Relaxed surfaces of Ag3Sn2Ge3P6 (I-43m)

Miller indices refer to the conventional cell with roughly a = 10.4 Å. A slab's termination, or an adsorbate's site, needn't be the most stable one. Unless it was free, the lattice is the bulk crystal's, which may come from another functional.

A (111) slab (24 Ag, 24 Ge, 48 P and 16 Sn atoms), relaxed in r2SCAN with the first 56 atoms held:
112
Lattice="14.9091 0 0 7.4546 12.9117 0 0 0 25.1457" pbc="T T F"
Sn 7.455 4.304 10.243
Ag 13.462 7.772 10.699
Ag 16.356 7.772 10.699
Ag 14.909 10.279 10.699
Ge 5.591 1.076 11.039
Ge 9.318 1.076 11.039
Ge 3.727 4.304 11.039
Ge 11.182 4.304 11.039
Ge 5.591 7.532 11.039
Ge 9.318 7.532 11.039
Sn 14.909 3.553 11.305
Sn 10.532 11.135 11.305
Sn 19.286 11.135 11.305
Ag 1.447 0.836 11.379
Ag 13.462 0.836 11.379
Ag 7.455 11.241 11.379
P 13.115 5.415 11.745
P 16.703 5.415 11.745
P 11.247 8.651 11.745
P 18.571 8.651 11.745
P 13.041 11.758 11.745
P 16.778 11.758 11.745
P 3.662 2.114 11.859
P 11.247 2.114 11.859
P 7.455 2.233 11.851
P 5.661 5.34 11.851
P 9.248 5.34 11.851
P 7.455 8.683 11.859
Sn 14.909 8.608 13.287
Ag 14.909 1.671 13.743
Ag 8.902 12.076 13.743
Ag 20.916 12.076 13.743
Ge 13.045 5.38 14.083
Ge 16.773 5.38 14.083
Ge 11.182 8.608 14.083
Ge 18.636 8.608 14.083
Ge 13.045 11.836 14.083
Ge 16.773 11.836 14.083
Sn 4.377 2.527 14.348
Sn 10.532 2.527 14.348
Sn 7.455 7.857 14.348
Ag 7.455 2.633 14.423
Ag 6.007 5.139 14.423
Ag 8.902 5.139 14.423
P 3.662 0.043 14.788
P 11.247 0.043 14.788
P 1.868 3.15 14.788
P 13.041 3.15 14.788
P 5.661 9.719 14.788
P 9.248 9.719 14.788
P 7.455 0.075 14.902
P 3.792 6.418 14.902
P 11.117 6.418 14.902
P 14.909 6.536 14.895
P 13.115 9.643 14.895
P 16.703 9.643 14.895
Sn 0 0 7.303
Ge 13.094 3.177 7.745
Ge 16.724 3.177 7.745
Ge 9.298 9.752 7.745
Ge 20.52 9.752 7.745
Ge 11.113 12.895 7.745
Ge 18.705 12.895 7.745
Ag 5.781 3.338 8.251
Ag 9.128 3.338 8.251
Ag 7.455 6.237 8.251
Sn 11.949 6.899 8.275
Sn 17.869 6.899 8.275
Sn 14.909 12.026 8.275
Ag 14.909 6.805 8.513
Ag 13.348 9.509 8.513
Ag 16.471 9.509 8.513
P 5.634 0.918 8.691
P 9.275 0.918 8.691
P 3.612 4.421 8.691
P 11.297 4.421 8.691
P 5.432 7.573 8.691
P 9.477 7.573 8.691
P 1.888 1.09 8.836
P 13.021 1.09 8.836
P 14.909 4.264 8.797
P 7.455 10.731 8.836
P 11.147 10.78 8.797
P 18.671 10.78 8.797
Sn 0 0 16.441
Ag 5.81 3.355 16.764
Ag 9.099 3.355 16.764
Ag 7.455 6.203 16.764
Ge 13.03 3.279 17.17
Ge 16.788 3.279 17.17
Ge 9.354 9.645 17.17
Ge 20.464 9.645 17.17
Ge 11.233 12.9 17.17
Ge 18.585 12.9 17.17
Sn 11.761 6.79 17.431
Sn 18.057 6.79 17.431
Ag 14.909 6.866 17.396
Ag 13.401 9.479 17.396
Ag 16.417 9.479 17.396
Sn 14.909 12.243 17.431
P 1.823 1.052 17.914
P 13.087 1.052 17.914
P 7.455 10.807 17.914
P 5.63 1.09 17.985
P 9.279 1.09 17.985
P 3.759 4.331 17.985
P 11.151 4.331 17.985
P 14.909 4.402 17.971
P 5.583 7.491 17.985
P 9.326 7.491 17.985
P 11.267 10.71 17.971
P 18.551 10.71 17.971

A (321) slab (24 Ag, 24 Ge, 48 P and 16 Sn atoms), relaxed in r2SCAN with the first 56 atoms held:
112
Lattice="9.1299 0 0 -3.0433 22.7741 0 0 0 28.5012" pbc="T T F"
Ag 1.862 4.928 11.741
Sn 1.787 18.461 11.685
P 2.227 15.88 11.823
P 8.42 4.55 11.872
P 5.271 10.095 11.929
Ge 7.608 10.167 11.899
Sn -1.256 13.969 11.866
Ge 4.565 15.861 11.899
P -0.71 21.539 11.978
Ag 1.862 7.77 12.288
Ag 1.862 21.463 12.371
P 2.341 2.511 12.578
P -0.71 8.073 12.55
P 5.385 13.813 12.677
Sn 4.83 1.731 12.849
Ag 4.225 6.191 12.835
Ag 4.225 19.884 12.918
Ge 1.522 11.794 13.307
Ge -1.522 17.487 13.307
P -0.816 11.856 13.355
P 5.271 17.543 13.362
Ag 4.225 22.726 13.465
P 5.271 4.077 13.934
Ge 7.608 4.067 14.012
P 2.341 9.704 13.963
P -0.816 15.379 14.033
Ge 1.522 15.454 14.012
Sn -2.318 21.147 14.012
Sn 4.83 10.328 14.503
P 5.271 7.746 14.641
Ag 1.862 19.568 14.559
Ge 1.522 2.033 14.716
P 8.314 1.961 14.746
Sn 1.787 5.835 14.684
Ge 7.608 7.727 14.716
P -0.71 19.19 14.69
P 2.334 13.405 14.795
Ag 1.862 22.411 15.106
Ag 4.905 13.33 15.188
P 2.341 17.151 15.396
P -0.71 22.713 15.368
P -0.702 5.679 15.494
Ag 7.268 11.751 15.735
Sn 4.83 16.371 15.666
Ag 4.225 20.832 15.653
Ge 4.565 3.66 16.125
Ge 1.522 9.354 16.125
P 2.227 3.722 16.172
P -0.816 9.409 16.179
Ag -1.862 14.593 16.282
P 5.385 1.57 16.78
Ge 4.565 7.32 16.829
Sn 0.726 13.014 16.829
Ge -1.522 18.707 16.829
P 5.271 18.717 16.752
P 2.227 7.245 16.85
P -0.831 19.974 8.245
Ag -1.338 22.328 8.181
Ge 4.505 1.371 8.862
Ge 1.341 20.302 8.882
P 2.257 18.203 8.999
Sn 4.838 22.206 9.006
P 2.172 1.728 9.088
Ge 4.482 18.2 9.467
P 5.036 15.99 9.604
P 2.27 22.107 9.831
Ag -1.714 16.069 10.029
Ge 7.797 2.901 10.198
Ag 4.491 5.042 10.45
P 5.436 2.765 10.535
Ge -1.525 19.949 10.465
P 5.265 20.042 10.532
Ag 1.324 13.973 10.678
Ag 4.418 7.975 10.899
Sn 7.02 6.533 10.958
P 2.151 11.731 11.025
Ge 1.523 0.853 11.126
P 8.319 0.791 11.228
P -0.682 17.907 11.195
Ge 4.331 12.129 11.502
Sn 7.853 2.053 17.275
Ag 4.509 10.892 17.296
Sn 1.912 20.472 17.528
P 5.249 22.293 17.524
Ge -1.556 22.383 17.515
P -0.834 16.59 17.565
Ge 1.518 16.596 17.558
P 5.208 5.257 17.697
P 2.041 10.949 17.69
Ag 4.5 14.632 17.833
Ag 7.708 4.946 17.873
Sn 7.721 7.885 18.235
P -0.601 20.361 18.174
P 5.345 8.792 18.421
P 2.042 14.543 18.415
Ag 0.973 3.325 18.462
Ag 0.996 6.15 18.694
Ge 4.567 1.24 18.998
Ge 4.539 18.244 19.01
P 2.2 18.335 18.956
P 2.214 1.201 19.065
Sn 3.392 4.478 19.453
P 5.179 16.145 19.723
P 2.2 21.891 19.675
Ge 4.535 21.923 19.805
Ag 7.491 2.843 19.944
Sn -1.646 17.115 20.005
Ag -1.673 19.901 20.31
P 5.033 2.881 20.543
P 5.065 19.813 20.69
P 8.238 0.828 21.227
Sn -1.641 22.569 21.157

A (110) slab (24 Ag, 24 Ge, 48 P and 16 Sn atoms), relaxed in r2SCAN:
112
Lattice="9.1299 0 0 -3.0433 17.2156 0 0 0 29.3091" pbc="T T F"
P 2.342 14.212 6.789
P 5.201 1.976 6.872
Sn 4.918 14.262 7.18
Sn 1.009 16.809 7.19
Ag 7.461 1.415 7.59
Ag -1.657 15.744 7.756
Ge -1.347 11.672 8.619
P -1.108 7.673 8.723
P 2.173 3.292 8.753
P 5.225 5.243 8.831
P 5.377 12.11 8.783
Ag 1.053 1.08 8.889
Ge 4.491 2.962 8.857
Ge 1.661 14.048 9.027
Ag 4.989 16.41 9.049
Ag 1.271 7.719 9.22
Ag 4.338 9.93 9.187
P -0.665 13.916 9.162
Ge 7.432 5.547 9.291
P 2.412 16.218 9.266
Sn 1.719 10.358 10.253
Sn 7.777 1.786 10.378
Ge 1.591 4.177 10.786
Ge -1.483 8.609 10.843
P 8.374 4.252 10.944
P 2.383 6.372 10.888
P 5.311 8.466 10.895
P -0.779 10.831 10.851
P 2.314 12.81 10.908
Ge 4.641 12.828 10.861
P -0.804 17.093 10.93
P 5.298 2.224 10.993
P 5.495 14.987 11.022
Ge 4.553 0.037 11.072
Sn 4.891 5.932 11.417
Sn -1.131 14.582 11.621
Ge 1.515 1.027 12.808
P 8.308 1.114 12.841
P 2.295 3.223 12.836
P -0.779 7.492 12.813
Ge 1.558 7.466 12.785
Ge 4.563 9.598 12.787
P 2.229 9.699 12.752
P 5.377 11.786 12.838
Ge 4.573 16.093 12.834
P 2.244 16.078 12.93
Ag 4.88 3.489 13.184
Ag 7.321 5.141 13.195
Ag -1.164 11.963 13.161
Ag 1.275 13.673 13.158
Sn 4.832 0.743 14.655
Ag 7.261 2.643 14.655
Sn 0.731 4.269 14.655
Ag 4.926 5.96 14.655
P 2.348 6.324 14.655
P 5.411 8.485 14.655
Sn -1.225 9.316 14.655
Ag 1.234 11.135 14.655
Sn 3.788 12.84 14.655
Ag -1.149 14.514 14.655
P 5.386 14.921 14.655
P -0.701 17.098 14.655
Ag 4.88 3.489 16.125
Ag 7.321 5.141 16.114
Ag -1.164 11.963 16.148
Ag 1.275 13.673 16.151
P 2.244 16.078 16.379
Ge 1.515 1.027 16.501
P 8.308 1.114 16.468
P 2.295 3.223 16.473
P -0.779 7.492 16.497
Ge 1.558 7.466 16.524
Ge 4.563 9.598 16.522
P 5.377 11.786 16.471
Ge 4.573 16.093 16.476
P 2.229 9.699 16.557
Sn -1.131 14.582 17.688
Sn 4.891 5.932 17.892
Ge 4.553 0.037 18.237
P 5.298 2.224 18.317
P 5.495 14.987 18.287
P 8.374 4.252 18.365
P 2.383 6.372 18.421
P 5.311 8.466 18.414
P 2.314 12.81 18.402
Ge 4.641 12.828 18.449
P -0.804 17.093 18.379
Ge 1.591 4.177 18.523
Ge -1.483 8.609 18.466
P -0.779 10.831 18.458
Sn 7.777 1.786 18.931
Sn 1.719 10.358 19.056
Ge 7.432 5.547 20.018
P 2.412 16.218 20.043
Ag 1.271 7.719 20.089
Ag 4.338 9.93 20.122
P -0.665 13.916 20.147
Ge 1.661 14.048 20.282
Ag 4.989 16.41 20.26
Ag 1.053 1.08 20.42
Ge 4.491 2.962 20.452
P 5.225 5.243 20.478
P 5.377 12.11 20.526
P 2.173 3.292 20.556
P -1.108 7.673 20.586
Ge -1.347 11.672 20.69
Ag -1.657 15.744 21.553
Ag 7.461 1.415 21.719
Sn 4.918 14.262 22.129
Sn 1.009 16.809 22.119
P 5.201 1.976 22.437
P 2.342 14.212 22.52
